Relaxed point defects in La2NHCl2 (Ibam)

Each is one defect in a periodic cell, named by the atoms that it adds and removes. Nearby atoms may have rearranged, and its site needn't be the most stable one. Unless it was free, the lattice is the bulk crystal's, which may come from another functional.

H in place of one Cl atom (Cl19H11La20N10), relaxed in r2SCAN:
60
Lattice="8.6869 -6.9929 2.9649 8.6869 6.9929 2.9649 -2.8956 -6.9929 8.8946" pbc="T T T"
H 2.914 -0.043 1.492
Cl 7.241 -4.381 2.958
Cl 4.236 -2.562 2.963
La 1.282 -1.316 2.976
La 7.134 -1.253 2.967
La 4.549 1.266 2.956
Cl 7.419 2.526 2.965
La 7.442 5.656 2.967
N 8.7 -7.046 4.449
H 2.903 0.003 4.43
N 5.811 0.007 4.453
N 11.634 -0.006 4.451
H 8.672 0.066 4.545
Cl 10.292 -4.41 5.796
La 1.637 -5.722 5.912
La 7.45 -5.73 5.917
Cl 4.533 -4.465 5.915
Cl 1.639 -2.56 5.922
Cl 13.214 -2.566 5.939
Cl 7.415 -2.547 5.929
La 4.558 -1.285 5.917
La 10.324 -1.275 5.896
La 7.055 1.291 5.947
La 12.871 1.274 5.929
Cl 9.987 2.54 5.929
Cl -1.291 -4.4 6.072
N 2.888 -6.994 7.4
H 5.801 -6.998 7.389
N 8.705 -7 7.41
N 5.812 -0.008 7.424
H 8.691 0.003 7.434
N 11.593 -0.006 7.398
H 14.506 -0.012 7.392
Cl 4.52 -9.532 8.893
La 1.661 -8.297 8.898
La 7.425 -8.265 8.906
La -1.627 -5.791 8.893
La 4.16 -5.704 8.873
La 9.966 -5.719 8.898
Cl 7.09 -4.464 8.879
Cl 12.863 -4.453 8.896
Cl 1.164 -4.388 8.881
Cl 4.178 -2.572 8.879
Cl 9.987 -2.565 8.854
Cl 15.769 -2.563 8.929
La 7.069 -1.323 8.887
La 12.844 -1.285 8.886
H 5.778 -6.944 10.274
N 2.907 -6.983 10.363
N 8.732 -7.011 10.367
H 11.602 -7.011 10.379
N 5.8 -0.057 10.377
H 8.699 -0.036 10.371
H 6.822 -8.709 11.887
La 9.987 -8.27 11.858
La 7.404 -5.811 11.856
La 13.242 -5.727 11.87
Cl 10.333 -4.469 11.86
Cl 7.439 -2.589 11.862
H 11.614 -7.002 13.357

H in place of one Cl atom (Cl19H11La20N10, charge +2), loosely relaxed in r2SCAN:
60
Lattice="8.6869 -6.9929 2.9649 8.6869 6.9929 2.9649 -2.8956 -6.9929 8.8946" pbc="T T T"
H 2.897 -0.036 1.483
Cl 4.207 -2.604 2.931
La 1.271 -1.336 2.939
La 6.975 -1.246 2.925
Cl 7.441 2.501 2.926
Cl 7.282 -4.355 2.954
La 4.495 1.32 2.951
La 7.407 5.639 2.957
H 10.825 -0.773 3.846
H 8.758 -0.127 4.341
N 8.67 -7.066 4.436
N 11.508 -0.22 4.419
H 2.883 -0.002 4.409
N 5.775 0.013 4.421
Cl 4.513 -4.499 5.831
Cl 10.257 -4.404 5.797
La 7.431 -5.722 5.876
Cl 1.644 -2.549 5.888
La 4.545 -1.285 5.901
La 12.81 1.209 5.943
La 7.037 1.277 5.912
Cl 9.991 2.462 5.851
La 1.613 -5.689 5.96
Cl 13.217 -2.555 5.966
Cl 7.384 -2.544 5.955
Cl -1.319 -4.385 6.088
La 10.254 -1.366 6.156
N 2.876 -6.979 7.401
H 5.784 -7.002 7.38
N 8.701 -6.993 7.391
N 5.799 0.018 7.398
N 11.563 -0.021 7.406
H 14.462 -0.01 7.368
H 8.679 0.001 7.463
La 7.418 -8.284 8.785
Cl 4.198 -2.599 8.825
Cl 4.466 -9.526 8.866
La 1.617 -8.292 8.886
La -1.633 -5.839 8.88
La 4.157 -5.71 8.869
La 9.963 -5.746 8.858
Cl 7.093 -4.507 8.909
Cl 12.846 -4.462 8.891
Cl 1.134 -4.336 8.873
Cl 9.976 -2.598 8.915
Cl 15.769 -2.59 8.905
La 7.034 -1.32 8.872
La 12.855 -1.307 8.928
N 2.853 -6.95 10.348
H 11.613 -6.996 10.326
N 8.67 -7.104 10.389
H 5.818 -7.038 10.379
N 5.765 -0.069 10.361
H 8.69 -0.032 10.354
La 10.141 -8.314 11.743
La 7.384 -5.665 11.74
Cl 7.42 -2.575 11.832
La 13.232 -5.715 11.861
Cl 10.248 -4.584 11.884
H 11.572 -7.01 13.33

H in place of one Cl atom (Cl19H11La20N10, charge -2), relaxed in r2SCAN:
60
Lattice="8.6869 -6.9929 2.9649 8.6869 6.9929 2.9649 -2.8956 -6.9929 8.8946" pbc="T T T"
H 2.918 -0.04 1.489
La 4.545 1.254 2.946
Cl 7.231 -4.366 2.969
Cl 4.225 -2.572 2.969
La 1.286 -1.313 2.962
La 7.172 -1.211 2.99
Cl 7.419 2.526 2.965
La 7.45 5.681 2.972
H 2.901 -0.008 4.396
N 11.667 0.015 4.432
N 8.718 -7.025 4.451
N 5.791 0.024 4.466
H 8.609 0.131 4.673
La 10.321 -1.302 5.761
La 1.623 -5.769 5.872
La 7.453 -5.753 5.941
Cl 4.54 -4.477 5.916
Cl 10.304 -4.437 5.868
Cl 1.659 -2.596 5.899
Cl 7.42 -2.572 5.913
Cl 13.242 -2.574 5.921
La 4.531 -1.278 5.928
La 12.882 1.263 5.927
Cl 9.975 2.553 5.935
Cl -1.294 -4.416 6.007
La 7.05 1.286 5.986
N 2.889 -7.031 7.377
H 5.796 -7.02 7.363
N 8.709 -7.028 7.411
N 5.789 -0.035 7.441
N 11.599 -0.027 7.367
H 14.517 -0.017 7.389
H 8.634 0.009 7.494
La 4.181 -5.752 8.847
La 12.838 -1.306 8.845
Cl 4.536 -9.551 8.919
La 1.663 -8.302 8.884
La 7.441 -8.297 8.949
La -1.586 -5.726 8.893
La 9.985 -5.741 8.893
Cl 1.282 -4.458 8.862
Cl 7.079 -4.467 8.871
Cl 12.859 -4.421 8.883
Cl 4.205 -2.622 8.884
Cl 9.961 -2.573 8.859
Cl 15.768 -2.564 8.909
La 7.078 -1.302 8.911
H 5.764 -6.943 10.246
H 11.607 -6.992 10.255
N 2.909 -6.997 10.356
N 8.738 -7.021 10.357
N 5.81 -0.034 10.396
H 8.693 -0.039 10.388
La 10.027 -8.303 11.858
La 7.386 -5.858 11.855
La 13.187 -5.769 11.894
Cl 10.344 -4.45 11.85
Cl 7.429 -2.616 11.867
H 6.649 -8.261 12.045
H 11.637 -7.001 13.398

H in place of one Cl atom (Cl19H11La20N10, charge -1, atomic moments summing to 0.4 μB), relaxed in r2SCAN:
60
Lattice="8.6869 -6.9929 2.9649 8.6869 6.9929 2.9649 -2.8956 -6.9929 8.8946" pbc="T T T"
H 2.914 -0.039 1.487
Cl 7.253 -4.371 2.967
Cl 4.232 -2.568 2.967
La 1.279 -1.32 2.976
La 7.146 -1.232 2.97
La 4.545 1.261 2.951
Cl 7.415 2.525 2.963
La 7.452 5.672 2.976
H 2.903 -0.003 4.414
N 11.649 -0.001 4.447
N 8.712 -7.031 4.453
N 5.803 0.023 4.46
H 8.635 0.102 4.61
Cl 10.293 -4.434 5.841
La 10.332 -1.298 5.828
La 1.632 -5.751 5.898
La 7.443 -5.753 5.939
Cl 4.53 -4.471 5.913
Cl 1.652 -2.58 5.912
Cl 7.416 -2.56 5.921
Cl 13.232 -2.572 5.934
La 4.548 -1.284 5.909
La 12.874 1.267 5.924
Cl 9.982 2.543 5.935
Cl -1.294 -4.422 6.034
La 7.053 1.291 5.971
N 2.89 -7.023 7.387
H 5.789 -7.007 7.374
N 8.704 -7.02 7.416
N 5.795 -0.024 7.429
N 11.598 -0.02 7.384
H 14.51 -0.014 7.396
H 8.665 0.004 7.456
Cl 4.524 -9.546 8.905
La 1.664 -8.303 8.898
La -1.596 -5.757 8.893
La 4.175 -5.732 8.854
La 9.964 -5.726 8.897
Cl 1.273 -4.456 8.873
Cl 7.086 -4.458 8.874
Cl 12.863 -4.437 8.891
Cl 4.202 -2.589 8.882
Cl 9.979 -2.568 8.855
Cl 15.772 -2.564 8.919
La 7.075 -1.306 8.893
La 12.85 -1.297 8.869
La 7.433 -8.29 8.956
H 5.754 -6.924 10.24
H 11.611 -7.001 10.3
N 2.905 -6.986 10.357
N 8.737 -7.013 10.364
N 5.808 -0.044 10.388
H 8.698 -0.039 10.372
H 6.67 -8.381 11.929
La 10.005 -8.306 11.856
La 7.387 -5.852 11.857
La 13.214 -5.749 11.882
Cl 10.34 -4.461 11.857
Cl 7.432 -2.601 11.864
H 11.637 -6.994 13.407

H in place of one Cl atom (Cl19H11La20N10, charge +1, atomic moments summing to 0.3 μB), loosely relaxed in r2SCAN:
60
Lattice="8.6869 -6.9929 2.9649 8.6869 6.9929 2.9649 -2.8956 -6.9929 8.8946" pbc="T T T"
H 2.895 -0.018 1.469
Cl 4.204 -2.582 2.944
La 1.268 -1.311 2.938
La 7.062 -1.27 2.948
La 4.531 1.279 2.943
Cl 7.416 2.525 2.928
La 7.42 5.671 2.945
Cl 7.168 -4.402 2.951
H 10.877 -0.772 3.879
N 8.675 -7.03 4.428
N 11.519 -0.129 4.413
H 2.895 -0.003 4.409
N 5.802 0.001 4.43
H 8.708 -0.034 4.437
La 1.617 -5.716 5.935
La 7.419 -5.738 5.898
Cl 4.501 -4.492 5.855
Cl 10.273 -4.442 5.856
Cl 1.626 -2.563 5.899
Cl 7.377 -2.567 5.948
Cl 13.2 -2.56 5.923
La 4.543 -1.286 5.897
La 12.816 1.22 5.927
La 7.05 1.281 5.921
Cl 9.99 2.503 5.88
Cl -1.301 -4.418 6.017
La 10.238 -1.373 6.076
N 2.876 -7.004 7.393
H 5.784 -7.009 7.387
N 8.693 -7.007 7.391
N 5.795 0.005 7.399
H 8.676 -0.018 7.441
N 11.565 -0.032 7.387
H 14.462 -0.013 7.372
La 7.419 -8.286 8.848
Cl 4.187 -2.579 8.836
Cl 4.494 -9.544 8.877
La 1.628 -8.297 8.895
La 4.147 -5.721 8.864
La 9.96 -5.736 8.863
Cl 7.073 -4.475 8.883
Cl 12.851 -4.453 8.874
Cl 1.212 -4.413 8.866
Cl 9.964 -2.581 8.898
Cl 15.766 -2.571 8.889
La 7.032 -1.3 8.892
La 12.848 -1.306 8.906
H 5.808 -7 10.345
H 11.589 -7.021 10.33
N 2.893 -6.991 10.354
N 8.693 -7.024 10.365
N 5.767 -0.024 10.36
H 8.681 -0.015 10.365
La 10.061 -8.322 11.739
La 7.385 -5.671 11.75
La 7.038 -12.744 11.846
La 13.206 -5.72 11.84
Cl 7.41 -2.569 11.836
Cl 10.268 -4.517 11.88
H 11.551 -7.02 13.324
